Relaxed structures from a DFT study of interstitial He at the 1/2⟨110⟩ 60° dislocation in Rh (Fm-3m)

They can include metastable forms and reference structures, such as a clean host or a free molecule. Learned potentials proposed many of the starting structures, and made any amorphous part.

The defect in the dipole's cell (HeRh630), relaxed in PBEsol with the first 432 atoms held:
631
Lattice="40.6923 0 -0.6684 1.2043 26.2167 0.6924 0 0 8.0214" pbc="T T T"
Rh 19.523 1.009 -0.283
Rh 39.639 9.877 -0.299
Rh 24.29 0.858 -0.246
Rh 25.884 3.016 -0.175
Rh 21.156 3.115 -0.21
Rh 22.783 5.244 -0.15
Rh 38.204 7.618 -0.202
Rh 35.098 9.699 -0.171
Rh 27.461 5.187 -0.125
Rh 32.133 5.243 -0.098
Rh 36.815 5.379 -0.078
Rh 24.398 7.395 -0.107
Rh 29.011 7.377 -0.102
Rh 19.806 7.525 -0.113
Rh 33.62 7.463 -0.122
Rh 25.966 9.565 -0.075
Rh 30.534 9.587 -0.102
Rh 21.406 9.667 -0.066
Rh 27.502 11.751 -0.056
Rh 40.088 3.338 0.003
Rh 22.964 11.813 -0.026
Rh 24.514 13.964 0.006
Rh 23.121 18.385 0.141
Rh 2.021 7.829 0.24
Rh 22.22 22.829 0.285
Rh 23.88 24.935 0.37
Rh 0.868 5.543 0.703
Rh 2.701 1.299 0.774
Rh 7.524 1.367 0.937
Rh 4.237 3.482 0.891
Rh 17.13 1.117 1.041
Rh 12.33 1.321 1.006
Rh 9.119 3.534 1.036
Rh 40.47 7.722 1.049
Rh 21.91 0.917 1.071
Rh 23.523 3.05 1.142
Rh 18.78 3.206 1.115
Rh 13.991 3.427 1.091
Rh 5.761 5.64 1.101
Rh 37.373 9.78 1.11
Rh 25.124 5.201 1.198
Rh 29.797 5.202 1.227
Rh 20.435 5.313 1.179
Rh 34.471 5.305 1.249
Rh 15.682 5.508 1.171
Rh 10.679 5.668 1.161
Rh 22.096 7.448 1.227
Rh 26.704 7.371 1.234
Rh 31.317 7.41 1.23
Rh 35.918 7.533 1.186
Rh 17.535 7.624 1.223
Rh 13.092 7.872 1.235
Rh 32.817 9.634 1.207
Rh 39.172 5.462 1.281
Rh 8.712 7.89 1.279
Rh 23.683 9.601 1.267
Rh 28.251 9.561 1.252
Rh 19.139 9.757 1.275
Rh 14.644 9.988 1.295
Rh 10.167 10.113 1.344
Rh 25.233 11.763 1.299
Rh 20.701 11.896 1.32
Rh 16.198 12.118 1.341
Rh 4.257 7.856 1.431
Rh 5.706 10.07 1.444
Rh 7.198 12.293 1.428
Rh 11.697 12.292 1.371
Rh 22.263 14.033 1.359
Rh 17.765 14.255 1.383
Rh 13.247 14.443 1.402
Rh 8.709 14.504 1.432
Rh 23.808 16.174 1.398
Rh 19.325 16.389 1.43
Rh 14.805 16.59 1.442
Rh 2.685 12.212 1.54
Rh 4.172 14.444 1.496
Rh 5.676 16.668 1.478
Rh 10.244 16.691 1.451
Rh 20.916 18.511 1.486
Rh 16.405 18.732 1.489
Rh 7.199 18.879 1.478
Rh 11.812 18.861 1.483
Rh 22.987 20.644 1.546
Rh 18.137 20.854 1.539
Rh 4.077 21.012 1.474
Rh 13.427 21.012 1.526
Rh 8.749 21.069 1.501
Rh 5.6 23.218 1.488
Rh 7.151 25.407 1.544
Rh 1.209 9.975 1.613
Rh 19.818 22.943 1.608
Rh 15.054 23.141 1.586
Rh 10.326 23.24 1.551
Rh 11.919 25.398 1.622
Rh 21.478 25.03 1.687
Rh 16.687 25.248 1.658
Rh 0.304 1.219 2.051
Rh 1.797 3.434 2.077
Rh 5.11 1.342 2.204
Rh 9.931 1.367 2.315
Rh 6.673 3.512 2.323
Rh 3.327 5.594 2.303
Rh 41.111 12.137 2.288
Rh 24.29 0.858 2.428
Rh 19.523 1.009 2.391
Rh 14.732 1.227 2.363
Rh 16.392 3.313 2.441
Rh 11.568 3.517 2.406
Rh 39.639 9.877 2.374
Rh 25.884 3.016 2.499
Rh 21.156 3.115 2.464
Rh 22.783 5.244 2.524
Rh 27.461 5.187 2.549
Rh 18.073 5.403 2.511
Rh 13.223 5.612 2.504
Rh 8.193 5.663 2.482
Rh 38.204 7.618 2.472
Rh 35.098 9.699 2.502
Rh 32.133 5.243 2.576
Rh 36.815 5.379 2.596
Rh 24.398 7.395 2.567
Rh 29.011 7.377 2.572
Rh 19.806 7.525 2.561
Rh 33.62 7.463 2.552
Rh 15.296 7.746 2.563
Rh 10.905 7.923 2.589
Rh 25.966 9.565 2.599
Rh 30.534 9.587 2.572
Rh 21.406 9.667 2.608
Rh 16.886 9.868 2.619
Rh 22.964 11.813 2.648
Rh 27.502 11.751 2.618
Rh 40.088 3.338 2.677
Rh 6.492 7.859 2.666
Rh 7.936 10.096 2.723
Rh 12.404 10.082 2.652
Rh 18.446 12.002 2.666
Rh 13.949 12.223 2.691
Rh 9.446 12.31 2.731
Rh 24.514 13.964 2.68
Rh 20.013 14.139 2.709
Rh 15.511 14.36 2.73
Rh 4.946 12.263 2.812
Rh 6.442 14.485 2.795
Rh 10.978 14.492 2.751
Rh 21.568 16.268 2.755
Rh 17.072 16.499 2.775
Rh 3.393 16.621 2.843
Rh 7.96 16.694 2.798
Rh 12.528 16.655 2.783
Rh 23.121 18.385 2.815
Rh 18.676 18.633 2.826
Rh 4.893 18.845 2.82
Rh 14.114 18.809 2.823
Rh 9.506 18.885 2.816
Rh 6.413 21.054 2.822
Rh 4.764 25.371 2.82
Rh 2.021 7.829 2.913
Rh 3.464 10.04 2.855
Rh 20.527 20.749 2.879
Rh 15.775 20.943 2.871
Rh 11.086 21.055 2.852
Rh 17.43 23.051 2.935
Rh 7.963 23.243 2.859
Rh 12.687 23.206 2.908
Rh 9.538 25.418 2.928
Rh 22.22 22.829 2.959
Rh 23.88 24.935 3.044
Rh 19.08 25.14 3.009
Rh 14.3 25.339 2.979
Rh 2.701 1.299 3.447
Rh 0.868 5.543 3.376
Rh 7.524 1.367 3.611
Rh 4.237 3.482 3.565
Rh 21.91 0.917 3.744
Rh 17.13 1.117 3.714
Rh 12.33 1.321 3.679
Rh 9.119 3.534 3.71
Rh 40.47 7.722 3.722
Rh 23.523 3.05 3.816
Rh 18.78 3.206 3.788
Rh 13.991 3.427 3.765
Rh 15.682 5.508 3.845
Rh 5.761 5.64 3.775
Rh 10.679 5.668 3.835
Rh 37.373 9.78 3.784
Rh 25.124 5.201 3.871
Rh 29.797 5.202 3.901
Rh 20.435 5.313 3.852
Rh 34.471 5.305 3.923
Rh 22.096 7.448 3.901
Rh 26.704 7.371 3.908
Rh 31.317 7.41 3.904
Rh 35.918 7.533 3.86
Rh 17.535 7.624 3.897
Rh 13.092 7.872 3.909
Rh 23.683 9.601 3.941
Rh 28.251 9.561 3.926
Rh 32.817 9.634 3.881
Rh 19.139 9.757 3.949
Rh 39.172 5.462 3.955
Rh 8.712 7.89 3.953
Rh 14.644 9.988 3.969
Rh 10.167 10.113 4.018
Rh 25.233 11.763 3.972
Rh 20.7 11.896 3.994
Rh 16.198 12.118 4.015
Rh 11.697 12.292 4.044
Rh 22.263 14.033 4.033
Rh 4.257 7.856 4.105
Rh 5.706 10.07 4.117
Rh 7.198 12.293 4.102
Rh 17.765 14.255 4.057
Rh 13.247 14.443 4.076
Rh 8.709 14.504 4.106
Rh 23.808 16.174 4.072
Rh 19.325 16.389 4.104
Rh 14.805 16.59 4.116
Rh 10.244 16.691 4.125
Rh 4.077 21.012 4.148
Rh 2.685 12.212 4.213
Rh 4.172 14.444 4.17
Rh 5.676 16.668 4.152
Rh 20.916 18.511 4.16
Rh 16.405 18.732 4.162
Rh 7.199 18.879 4.152
Rh 11.812 18.861 4.156
Rh 22.987 20.644 4.22
Rh 18.137 20.854 4.213
Rh 13.427 21.012 4.2
Rh 8.749 21.069 4.175
Rh 5.6 23.218 4.161
Rh 10.326 23.24 4.225
Rh 7.151 25.407 4.217
Rh 1.209 9.975 4.286
Rh 19.818 22.943 4.282
Rh 15.054 23.141 4.26
Rh 16.687 25.248 4.332
Rh 11.919 25.398 4.295
Rh 21.478 25.03 4.36
Rh 0.304 1.219 4.725
Rh 1.797 3.434 4.751
Rh 5.11 1.342 4.877
Rh 14.732 1.227 5.036
Rh 9.931 1.367 4.989
Rh 6.672 3.512 4.996
Rh 3.327 5.594 4.977
Rh 39.639 9.877 5.048
Rh 41.111 12.137 4.962
Rh 24.29 0.858 5.102
Rh 19.523 1.009 5.065
Rh 21.156 3.115 5.138
Rh 16.392 3.313 5.115
Rh 11.568 3.517 5.079
Rh 38.204 7.618 5.146
Rh 25.884 3.016 5.173
Rh 22.783 5.244 5.198
Rh 27.461 5.187 5.223
Rh 32.133 5.243 5.25
Rh 18.073 5.403 5.184
Rh 13.223 5.612 5.177
Rh 8.193 5.663 5.156
Rh 24.398 7.395 5.241
Rh 29.011 7.377 5.246
Rh 19.806 7.525 5.234
Rh 33.62 7.463 5.226
Rh 15.296 7.746 5.237
Rh 30.534 9.587 5.246
Rh 35.098 9.699 5.176
Rh 40.088 3.338 5.35
Rh 36.815 5.379 5.27
Rh 6.492 7.859 5.34
Rh 10.905 7.923 5.263
Rh 25.966 9.565 5.272
Rh 21.406 9.667 5.282
Rh 16.886 9.868 5.293
Rh 12.404 10.082 5.325
Rh 22.964 11.813 5.321
Rh 27.502 11.751 5.292
Rh 18.446 12.002 5.34
Rh 7.936 10.096 5.397
Rh 13.949 12.223 5.365
Rh 9.446 12.31 5.404
Rh 24.514 13.964 5.353
Rh 20.013 14.139 5.382
Rh 15.511 14.36 5.403
Rh 10.978 14.492 5.425
Rh 21.568 16.268 5.429
Rh 17.072 16.499 5.448
Rh 3.464 10.04 5.529
Rh 4.946 12.263 5.486
Rh 6.442 14.485 5.469
Rh 3.393 16.621 5.517
Rh 7.96 16.694 5.472
Rh 12.528 16.655 5.456
Rh 23.121 18.385 5.488
Rh 18.676 18.633 5.5
Rh 4.893 18.845 5.494
Rh 14.114 18.809 5.497
Rh 9.506 18.885 5.49
Rh 15.775 20.943 5.544
Rh 6.413 21.054 5.496
Rh 11.086 21.055 5.526
Rh 7.963 23.243 5.533
Rh 4.764 25.371 5.494
Rh 2.021 7.829 5.587
Rh 20.527 20.749 5.552
Rh 22.22 22.829 5.633
Rh 17.43 23.051 5.608
Rh 12.687 23.206 5.582
Rh 9.538 25.418 5.602
Rh 23.88 24.935 5.718
Rh 19.08 25.14 5.682
Rh 14.3 25.339 5.653
Rh 0.868 5.543 6.05
Rh 2.701 1.299 6.121
Rh 4.237 3.482 6.239
Rh 7.524 1.367 6.284
Rh 21.91 0.917 6.418
Rh 17.13 1.117 6.388
Rh 12.33 1.321 6.353
Rh 13.991 3.427 6.438
Rh 9.119 3.534 6.383
Rh 5.761 5.64 6.449
Rh 40.47 7.722 6.396
Rh 23.523 3.05 6.489
Rh 18.78 3.206 6.462
Rh 25.124 5.201 6.545
Rh 20.435 5.313 6.526
Rh 15.682 5.508 6.518
Rh 10.679 5.668 6.509
Rh 35.918 7.533 6.533
Rh 37.373 9.78 6.457
Rh 29.797 5.202 6.575
Rh 34.471 5.305 6.596
Rh 39.172 5.462 6.629
Rh 22.096 7.448 6.574
Rh 26.704 7.371 6.581
Rh 31.317 7.41 6.577
Rh 17.535 7.624 6.571
Rh 8.712 7.89 6.627
Rh 13.092 7.872 6.583
Rh 23.683 9.601 6.614
Rh 28.251 9.561 6.599
Rh 32.817 9.634 6.554
Rh 19.139 9.757 6.622
Rh 14.644 9.988 6.643
Rh 25.233 11.763 6.646
Rh 10.167 10.113 6.691
Rh 20.701 11.896 6.667
Rh 16.198 12.118 6.689
Rh 11.697 12.292 6.718
Rh 22.263 14.033 6.706
Rh 17.765 14.255 6.731
Rh 23.808 16.174 6.746
Rh 4.257 7.856 6.778
Rh 5.706 10.071 6.791
Rh 7.198 12.293 6.775
Rh 4.172 14.444 6.843
Rh 13.247 14.443 6.75
Rh 8.709 14.504 6.78
Rh 19.325 16.389 6.778
Rh 14.805 16.59 6.79
Rh 5.676 16.668 6.826
Rh 10.244 16.691 6.799
Rh 20.916 18.511 6.834
Rh 16.405 18.732 6.836
Rh 7.199 18.879 6.826
Rh 11.812 18.861 6.83
Rh 4.077 21.012 6.821
Rh 8.749 21.069 6.848
Rh 5.6 23.218 6.835
Rh 2.685 12.212 6.887
Rh 22.987 20.644 6.893
Rh 18.137 20.854 6.886
Rh 13.427 21.012 6.874
Rh 15.054 23.141 6.934
Rh 10.326 23.24 6.898
Rh 7.151 25.407 6.891
Rh 1.209 9.975 6.96
Rh 19.818 22.943 6.956
Rh 21.478 25.03 7.035
Rh 16.687 25.248 7.006
Rh 11.919 25.398 6.969
Rh 0.304 1.219 7.398
Rh 1.797 3.434 7.424
Rh 5.11 1.342 7.551
Rh 41.111 12.137 7.635
Rh 14.732 1.227 7.71
Rh 9.931 1.367 7.662
Rh 6.672 3.512 7.67
Rh 3.327 5.594 7.651
Rh 16.392 3.313 7.788
Rh 11.568 3.517 7.753
Rh 8.193 5.663 7.829
Rh 18.073 5.403 7.858
Rh 13.223 5.612 7.851
Rh 15.296 7.746 7.911
Rh 10.905 7.924 7.936
Rh 6.492 7.859 8.014
Rh 16.886 9.868 7.967
Rh 12.404 10.082 7.999
Rh 18.446 12.002 8.014
Rh 13.949 12.223 8.038
Rh 7.936 10.096 8.07
Rh 9.446 12.31 8.078
Rh 20.013 14.139 8.057
Rh 15.511 14.36 8.078
Rh 6.442 14.485 8.143
Rh 10.978 14.492 8.1
Rh 21.568 16.268 8.102
Rh 17.072 16.499 8.123
Rh 7.96 16.694 8.146
Rh 12.528 16.655 8.131
Rh 3.464 10.04 8.202
Rh 4.946 12.263 8.16
Rh 3.393 16.621 8.191
Rh 18.676 18.633 8.174
Rh 4.893 18.845 8.168
Rh 14.114 18.809 8.171
Rh 9.506 18.885 8.164
Rh 20.527 20.749 8.227
Rh 15.775 20.943 8.219
Rh 6.413 21.054 8.171
Rh 11.086 21.055 8.2
Rh 7.963 23.243 8.207
Rh 4.764 25.371 8.168
Rh 17.43 23.051 8.283
Rh 12.687 23.206 8.256
Rh 14.3 25.339 8.327
Rh 9.538 25.418 8.276
Rh 19.08 25.14 8.357
Rh 29.049 0.858 -0.187
Rh 36.58 11.946 -0.231
Rh 33.527 14.039 -0.156
Rh 33.825 0.942 -0.058
Rh 30.611 3.035 -0.115
Rh 35.335 3.16 -0.055
Rh 32.039 11.81 -0.117
Rh 30.508 16.184 -0.062
Rh 38.599 1.125 0.009
Rh 29.015 13.96 -0.05
Rh 26.045 16.139 0.034
Rh 27.5 18.358 0.096
Rh 25.506 20.586 0.208
Rh 30.373 20.62 0.212
Rh 27.069 22.723 0.324
Rh 31.901 22.815 0.389
Rh 28.669 24.897 0.416
Rh 33.493 24.944 0.593
Rh 35.409 20.704 0.735
Rh 36.822 22.915 0.723
Rh 38.306 25.132 0.706
Rh 40.108 20.876 0.806
Rh 41.574 23.094 0.771
Rh 40.327 14.303 0.946
Rh 38.711 18.631 0.918
Rh 38.846 12.04 1.033
Rh 37.27 16.372 1.015
Rh 26.667 0.843 1.11
Rh 35.795 14.116 1.102
Rh 34.192 18.41 1.131
Rh 31.443 0.879 1.227
Rh 28.245 3.017 1.184
Rh 34.311 11.868 1.169
Rh 31.267 13.991 1.24
Rh 32.746 16.214 1.205
Rh 36.206 1.029 1.314
Rh 32.971 3.087 1.255
Rh 37.707 3.246 1.307
Rh 29.769 11.769 1.256
Rh 26.766 13.943 1.32
Rh 28.276 16.156 1.33
Rh 29.722 18.394 1.385
Rh 2.383 25.306 1.438
Rh 25.308 18.328 1.46
Rh 2.595 18.79 1.504
Rh 32.64 20.631 1.496
Rh 1.115 16.553 1.552
Rh 27.979 20.59 1.55
Rh 24.635 22.741 1.639
Rh 29.503 22.754 1.692
Rh 26.272 24.892 1.727
Rh 31.08 24.922 1.805
Rh 34.414 22.841 1.953
Rh 35.909 25.029 2.009
Rh 37.784 20.792 2.138
Rh 39.208 23.014 2.086
Rh 40.695 25.224 2.074
Rh 40.993 18.719 2.205
Rh 39.534 16.47 2.277
Rh 36.435 18.53 2.329
Rh 36.58 11.946 2.443
Rh 38.061 14.208 2.357
Rh 35.005 16.278 2.447
Rh 29.05 0.855 2.485
Rh 33.528 14.04 2.516
Rh 33.823 0.942 2.616
Rh 30.61 3.035 2.559
Rh 35.334 3.16 2.618
Rh 32.039 11.809 2.556
Rh 29.016 13.961 2.624
Rh 30.508 16.182 2.613
Rh 31.963 18.407 2.644
Rh 38.601 1.127 2.683
Rh 26.045 16.138 2.707
He 34.012 20.519 2.656
Rh 27.501 18.356 2.768
Rh 1.748 20.95 2.812
Rh 3.242 23.166 2.797
Rh 1.902 14.383 2.887
Rh 25.512 20.587 2.883
Rh 30.366 20.614 2.91
Rh 27.073 22.725 2.999
Rh 31.937 22.774 3.082
Rh 28.671 24.897 3.09
Rh 33.502 24.936 3.274
Rh 36.837 22.927 3.393
Rh 41.575 23.095 3.445
Rh 38.309 25.135 3.383
Rh 40.112 20.875 3.481
Rh 40.326 14.304 3.62
Rh 38.708 18.631 3.59
Rh 35.589 20.659 3.572
Rh 38.846 12.041 3.707
Rh 37.269 16.372 3.689
Rh 26.666 0.844 3.784
Rh 34.311 11.868 3.842
Rh 35.795 14.113 3.773
Rh 31.443 0.878 3.899
Rh 28.245 3.018 3.857
Rh 32.971 3.086 3.93
Rh 29.769 11.768 3.929
Rh 31.267 13.988 3.915
Rh 32.749 16.203 3.88
Rh 34.195 18.391 3.851
Rh 36.206 1.028 3.989
Rh 37.706 3.245 3.981
Rh 26.765 13.943 3.994
Rh 28.275 16.154 4.004
Rh 25.308 18.328 4.132
Rh 29.716 18.386 4.059
Rh 2.384 25.307 4.112
Rh 1.115 16.553 4.225
Rh 2.594 18.79 4.177
Rh 27.981 20.589 4.228
Rh 24.633 22.742 4.312
Rh 32.738 20.653 4.379
Rh 29.503 22.752 4.364
Rh 26.271 24.892 4.4
Rh 31.08 24.922 4.476
Rh 34.394 22.78 4.648
Rh 35.9 25.021 4.681
Rh 40.694 25.225 4.748
Rh 37.805 20.786 4.842
Rh 39.211 23.013 4.765
Rh 40.993 18.72 4.878
Rh 38.061 14.208 5.031
Rh 39.534 16.471 4.951
Rh 36.447 18.528 5.022
Rh 36.58 11.946 5.117
Rh 35.01 16.261 5.128
Rh 29.05 0.859 5.157
Rh 30.609 3.037 5.232
Rh 32.039 11.809 5.23
Rh 33.529 14.035 5.191
Rh 33.824 0.94 5.289
Rh 35.334 3.16 5.292
Rh 29.014 13.957 5.298
Rh 30.506 16.175 5.286
Rh 31.951 18.383 5.305
Rh 38.599 1.124 5.356
Rh 26.044 16.138 5.381
Rh 27.499 18.356 5.443
Rh 1.749 20.95 5.486
Rh 3.242 23.166 5.471
Rh 1.902 14.383 5.56
Rh 25.499 20.587 5.555
Rh 30.385 20.612 5.58
Rh 27.068 22.724 5.672
Rh 31.922 22.79 5.758
Rh 28.67 24.899 5.761
Rh 33.5 24.939 5.943
Rh 35.397 20.686 6.145
Rh 36.818 22.915 6.067
Rh 41.575 23.095 6.12
Rh 38.302 25.13 6.056
Rh 40.118 20.875 6.163
Rh 40.326 14.304 6.293
Rh 38.713 18.632 6.269
Rh 38.846 12.04 6.38
Rh 37.273 16.372 6.364
Rh 26.666 0.844 6.458
Rh 28.245 3.017 6.531
Rh 34.311 11.867 6.517
Rh 35.796 14.116 6.45
Rh 34.192 18.417 6.496
Rh 31.446 0.876 6.573
Rh 32.97 3.087 6.603
Rh 29.769 11.769 6.603
Rh 31.266 13.988 6.59
Rh 32.748 16.206 6.554
Rh 36.207 1.029 6.662
Rh 37.707 3.245 6.655
Rh 26.765 13.943 6.668
Rh 28.275 16.154 6.677
Rh 29.713 18.387 6.732
Rh 25.308 18.329 6.807
Rh 2.594 18.79 6.85
Rh 2.384 25.307 6.786
Rh 1.115 16.554 6.899
Rh 27.978 20.589 6.894
Rh 32.826 20.664 6.953
Rh 24.634 22.741 6.986
Rh 29.491 22.759 7.035
Rh 26.271 24.892 7.074
Rh 31.069 24.935 7.144
Rh 34.404 22.793 7.337
Rh 39.205 23.012 7.434
Rh 35.899 25.025 7.352
Rh 40.694 25.224 7.422
Rh 37.773 20.789 7.497
Rh 39.535 16.47 7.625
Rh 40.994 18.72 7.553
Rh 38.063 14.203 7.705
Rh 36.439 18.531 7.691
Rh 35.008 16.269 7.793
Rh 31.952 18.413 7.971
Rh 3.243 23.167 8.145
Rh 1.902 14.383 8.234
Rh 1.758 20.95 8.162

The defect in the perfect supercell (HeRh243), relaxed in PBEsol with the first 33 atoms held:
244
Lattice="20.8401 0 1.3369 11.5778 19.6482 1.3369 0 0 8.0214" pbc="T T T"
Rh 5.403 4.366 1.337
Rh 6.947 6.549 1.337
Rh 14.665 10.916 1.337
Rh 4.631 6.549 2.674
Rh 23.156 6.549 2.674
Rh 10.806 8.733 2.674
Rh 20.068 8.733 2.674
Rh 16.981 10.916 2.674
Rh 5.403 4.366 4.011
Rh 6.947 6.549 4.011
Rh 22.384 8.733 4.011
Rh 14.665 10.916 4.011
Rh 19.296 10.916 4.011
Rh 16.209 13.099 4.011
Rh 4.631 6.549 5.348
Rh 23.156 6.549 5.348
Rh 10.806 8.733 5.348
Rh 20.068 8.733 5.348
Rh 16.981 10.916 5.348
Rh 5.403 4.366 6.685
Rh 6.947 6.549 6.685
Rh 22.384 8.733 6.685
Rh 14.665 10.916 6.685
Rh 19.296 10.916 6.685
Rh 16.209 13.099 6.685
Rh 4.631 6.549 8.021
Rh 23.156 6.549 8.021
Rh 10.806 8.733 8.021
Rh 20.068 8.733 8.021
Rh 16.981 10.916 8.021
Rh 22.384 8.733 9.358
Rh 19.296 10.916 9.358
Rh 16.209 13.099 9.358
Rh 2.32 0.001 1.336
Rh 6.944 0.001 1.338
Rh 11.566 0.001 1.337
Rh 16.219 0.033 1.301
Rh 3.861 2.184 1.337
Rh 8.489 2.184 1.338
Rh 13.118 2.194 1.337
Rh 17.757 2.192 1.34
Rh 10.033 4.367 1.339
Rh 14.662 4.381 1.337
Rh 11.576 6.553 1.338
Rh 16.208 6.556 1.338
Rh 8.491 8.729 1.337
Rh 13.12 8.737 1.338
Rh 10.036 10.912 1.334
Rh 11.58 13.096 1.333
Rh 13.124 15.28 1.334
Rh 29.345 15.249 2.647
Rh 26.217 17.444 2.638
Rh 30.91 17.463 2.648
Rh 0.01 0.003 2.674
Rh 4.632 0.001 2.674
Rh 9.256 0.002 2.676
Rh 13.85 0.03 2.666
Rh 18.543 0.01 2.671
Rh 1.548 2.185 2.674
Rh 6.174 2.184 2.675
Rh 10.802 2.186 2.676
Rh 15.432 2.212 2.669
Rh 20.076 2.191 2.675
Rh 3.089 4.367 2.674
Rh 7.718 4.367 2.675
Rh 12.346 4.372 2.676
Rh 16.983 4.382 2.674
Rh 21.614 4.37 2.674
Rh 9.261 6.55 2.675
Rh 13.891 6.556 2.675
Rh 18.526 6.554 2.674
Rh 6.175 8.73 2.674
Rh 15.436 8.736 2.674
Rh 24.7 8.731 2.674
Rh 7.719 10.91 2.673
Rh 12.351 10.916 2.672
Rh 21.61 10.914 2.674
Rh 26.243 10.913 2.674
Rh 9.267 13.088 2.67
Rh 13.894 13.098 2.672
Rh 18.523 13.098 2.674
Rh 23.152 13.095 2.673
Rh 27.788 13.088 2.67
Rh 10.813 15.277 2.669
Rh 15.437 15.281 2.672
Rh 20.063 15.281 2.674
Rh 24.693 15.274 2.676
Rh 12.361 17.465 2.67
Rh 16.978 17.465 2.675
Rh 21.599 17.463 2.674
Rh 28.697 17.366 3.922
Rh 2.321 0.001 4.01
Rh 6.946 0.001 4.012
Rh 11.57 0.001 4.015
Rh 3.861 2.184 4.012
Rh 8.489 2.185 4.012
Rh 13.119 2.191 4.015
Rh 17.774 2.221 4.013
Rh 10.033 4.368 4.012
Rh 14.662 4.382 4.013
Rh 19.302 4.378 4.013
Rh 11.577 6.552 4.012
Rh 16.208 6.557 4.012
Rh 20.844 6.556 4.011
Rh 8.491 8.73 4.011
Rh 13.12 8.736 4.011
Rh 17.752 8.735 4.011
Rh 10.036 10.912 4.009
Rh 23.925 10.912 4.011
Rh 11.58 13.097 4.008
Rh 20.836 13.096 4.011
Rh 25.466 13.088 4.011
Rh 13.125 15.28 4.008
Rh 17.751 15.281 4.01
Rh 22.371 15.274 4.011
Rh 27.012 15.26 4.007
Rh 14.668 17.465 4.009
Rh 19.291 17.465 4.011
Rh 23.9 17.46 4.006
Rh 16.253 0.171 4.089
He 27.332 18.336 4.561
Rh 0.007 0.004 5.347
Rh 4.633 0.001 5.347
Rh 9.257 0.002 5.35
Rh 1.547 2.184 5.348
Rh 6.176 2.184 5.348
Rh 10.802 2.186 5.35
Rh 3.089 4.367 5.348
Rh 7.718 4.367 5.349
Rh 12.346 4.373 5.35
Rh 21.615 4.37 5.348
Rh 9.262 6.549 5.348
Rh 13.891 6.556 5.349
Rh 18.527 6.555 5.348
Rh 6.175 8.73 5.348
Rh 15.437 8.736 5.349
Rh 24.7 8.731 5.348
Rh 7.72 10.909 5.347
Rh 12.351 10.916 5.346
Rh 21.608 10.91 5.348
Rh 26.243 10.91 5.348
Rh 9.266 13.09 5.344
Rh 13.895 13.098 5.346
Rh 18.523 13.098 5.348
Rh 23.147 13.089 5.349
Rh 27.788 13.088 5.348
Rh 24.671 15.249 5.349
Rh 10.813 15.277 5.342
Rh 15.439 15.282 5.346
Rh 20.061 15.28 5.348
Rh 29.335 15.263 5.349
Rh 12.359 17.463 5.345
Rh 16.982 17.465 5.347
Rh 30.894 17.467 5.349
Rh 13.879 0.01 5.36
Rh 18.544 0.004 5.351
Rh 15.428 2.223 5.366
Rh 20.078 2.191 5.351
Rh 16.983 4.383 5.352
Rh 26.099 17.365 5.425
Rh 21.597 17.463 5.35
Rh 2.322 0.001 6.684
Rh 6.943 0.001 6.685
Rh 11.568 0.002 6.688
Rh 16.206 0.003 6.696
Rh 3.861 2.184 6.686
Rh 8.489 2.184 6.686
Rh 13.116 2.192 6.689
Rh 17.758 2.192 6.69
Rh 10.033 4.368 6.686
Rh 14.662 4.379 6.691
Rh 19.299 4.371 6.686
Rh 11.576 6.553 6.686
Rh 16.207 6.556 6.686
Rh 20.841 6.551 6.685
Rh 8.491 8.729 6.685
Rh 13.12 8.736 6.684
Rh 17.752 8.734 6.685
Rh 10.037 10.907 6.681
Rh 23.925 10.912 6.685
Rh 11.58 13.095 6.681
Rh 20.836 13.096 6.685
Rh 25.467 13.087 6.687
Rh 13.127 15.281 6.681
Rh 17.751 15.282 6.685
Rh 22.37 15.275 6.689
Rh 27.018 15.26 6.688
Rh 14.674 17.466 6.681
Rh 19.291 17.465 6.686
Rh 23.889 17.463 6.704
Rh 28.566 17.461 6.681
Rh 0.011 0.002 8.017
Rh 4.633 0 8.022
Rh 9.257 0.001 8.024
Rh 13.888 0.004 8.028
Rh 18.532 0.002 8.022
Rh 1.546 2.184 8.022
Rh 6.176 2.184 8.022
Rh 10.803 2.186 8.022
Rh 15.433 2.2 8.027
Rh 20.073 2.187 8.022
Rh 3.089 4.367 8.022
Rh 7.718 4.367 8.022
Rh 12.347 4.372 8.024
Rh 16.982 4.375 8.023
Rh 21.614 4.368 8.022
Rh 9.262 6.549 8.022
Rh 13.889 6.562 8.024
Rh 18.525 6.553 8.023
Rh 6.175 8.73 8.022
Rh 15.437 8.737 8.022
Rh 24.7 8.731 8.022
Rh 7.72 10.909 8.021
Rh 12.35 10.916 8.02
Rh 21.611 10.915 8.022
Rh 26.243 10.912 8.022
Rh 9.267 13.088 8.013
Rh 13.894 13.099 8.02
Rh 18.523 13.098 8.022
Rh 23.152 13.095 8.023
Rh 27.786 13.089 8.021
Rh 10.815 15.275 8.01
Rh 15.437 15.282 8.02
Rh 20.062 15.282 8.023
Rh 24.693 15.274 8.026
Rh 29.335 15.271 8.009
Rh 12.36 17.464 8.014
Rh 16.98 17.466 8.021
Rh 21.6 17.463 8.027
Rh 26.24 17.466 8.032
Rh 30.885 17.465 8.009
Rh 28.565 17.459 9.333
Rh 19.299 4.372 9.358
Rh 20.842 6.552 9.358
Rh 17.753 8.735 9.358
Rh 23.926 10.913 9.359
Rh 20.837 13.097 9.359
Rh 25.469 13.093 9.358
Rh 17.749 15.282 9.358
Rh 22.377 15.278 9.36
Rh 27.015 15.273 9.358
Rh 14.668 17.465 9.356
Rh 19.285 17.466 9.361
Rh 23.912 17.465 9.364
